Relaxed structures: F-43m ZnS(110) on Pnma Bi2S3(100)

2 cells of ZnS(110) on 1 of Bi2S3(100), with [1-10] along [010]; the film is strained by +5.0% and +3.4% in the plane and −2.4% along its normal. The learned potential PET-MAD placed the film on the substrate, for up to three pairs of terminations. DFT then relaxed up to 6 Å on each side of the interface, with the rest of the substrate held and the rest of the film rigid, and the same atoms of each slab alone.

The interface (16 Bi, 44 S and 20 Zn atoms), relaxed in r2SCAN+rVV10:
80
Lattice="3.9862 0 0 0 11.1017 0 0 0 56" pbc="T T F"
S 0.989 2.112 7.494
Bi 2.981 0.486 8.252
S 2.98 5.05 8.452
S 0.99 9.658 9.472
Bi 0.987 3.841 9.666
Bi 2.984 7.551 10.24
S 2.982 1.465 10.596
S 0.989 6.193 11.421
Bi 0.99 10.809 11.826
S 2.984 9.006 12.471
S 0.997 3.408 13.285
Bi 2.99 5.189 13.899
S 2.99 0.631 14.335
S 0.997 6.979 15.167
Bi 0.997 1.936 15.558
Bi 2.99 9.166 15.889
S 2.99 4.123 16.281
S 0.997 10.471 17.112
Bi 0.997 5.913 17.549
S 2.99 7.694 18.162
S 0.997 2.143 18.975
Bi 2.99 0.362 19.588
S 2.99 4.92 20.025
S 0.997 9.674 20.856
Bi 0.997 3.615 21.248
Bi 2.99 7.487 21.579
S 2.99 1.428 21.97
S 0.997 6.182 22.802
Bi 0.997 10.739 23.239
S 2.99 8.958 23.852
S 1.006 3.492 24.672
Bi 3.003 5.313 25.358
S 2.998 0.67 25.661
S 1.005 7.02 26.567
Bi 1.005 2.019 26.869
Bi 2.999 9.421 27.306
S 2.999 4.114 27.726
S 1.005 10.621 28.518
Bi 1.005 5.972 28.966
S 2.998 7.685 29.639
S 0.999 4.332 31.71
S 1.002 9.928 31.786
Zn 2.995 8.774 31.868
Zn 2.992 3.294 32.239
Zn 1 0.164 33.603
Zn 1 5.823 33.596
S 2.993 7.094 33.568
S 2.993 1.531 33.653
Zn 2.992 3 35.51
S 0.999 4.334 35.452
Zn 2.992 8.527 35.459
S 0.999 9.857 35.498
Zn 1 0.207 37.327
S 2.991 1.539 37.326
Zn 1 5.758 37.327
S 2.991 7.09 37.326
Zn 2.993 2.983 39.179
S 0.998 4.314 39.179
Zn 2.993 8.534 39.179
S 0.998 9.865 39.179
Zn 1 0.207 41.032
S 2.991 1.539 41.031
Zn 1 5.758 41.032
S 2.991 7.09 41.031
Zn 2.993 2.983 42.884
S 0.998 4.314 42.884
Zn 2.993 8.534 42.884
S 0.998 9.865 42.884
Zn 1 0.217 44.712
S 2.991 1.556 44.748
Zn 1 5.768 44.712
S 2.991 7.107 44.748
S 0.997 4.32 46.592
S 0.997 9.87 46.592
Zn 2.993 2.995 46.652
Zn 2.993 8.546 46.652
Zn 0.995 0.601 47.987
Zn 0.995 6.152 47.987
S 2.989 1.6 48.502
S 2.989 7.151 48.502

The strained slab of F-43m ZnS(110) alone (20 S and 20 Zn atoms), relaxed in r2SCAN+rVV10:
40
Lattice="3.9862 0 0 0 11.1017 0 0 0 30.24" pbc="T T F"
S 0.996 4.368 6.724
S 1 9.92 6.726
Zn 2.988 3.373 7.24
Zn 2.991 8.925 7.242
Zn 0.998 0.217 8.571
S 2.991 1.541 8.635
Zn 0.999 5.766 8.57
S 2.992 7.09 8.634
Zn 2.992 2.99 10.511
S 0.998 4.328 10.479
Zn 2.991 8.54 10.509
S 0.999 9.881 10.479
Zn 0.997 0.203 12.341
S 2.989 1.534 12.341
Zn 0.997 5.754 12.341
S 2.989 7.085 12.341
Zn 2.99 2.978 14.194
S 0.996 4.31 14.193
Zn 2.99 8.529 14.194
S 0.996 9.861 14.193
Zn 0.997 0.203 16.046
S 2.989 1.534 16.046
Zn 0.997 5.754 16.046
S 2.989 7.085 16.046
Zn 2.99 2.978 17.898
S 0.996 4.31 17.898
Zn 2.99 8.529 17.898
S 0.996 9.861 17.898
Zn 0.997 0.213 19.727
Zn 0.997 5.764 19.727
S 2.988 1.551 19.762
S 2.988 7.102 19.762
S 0.995 4.315 21.607
S 0.995 9.866 21.607
Zn 2.99 2.991 21.667
Zn 2.99 8.542 21.667
Zn 0.992 0.596 23.002
Zn 0.992 6.147 23.002
S 2.986 1.595 23.516
S 2.986 7.146 23.516
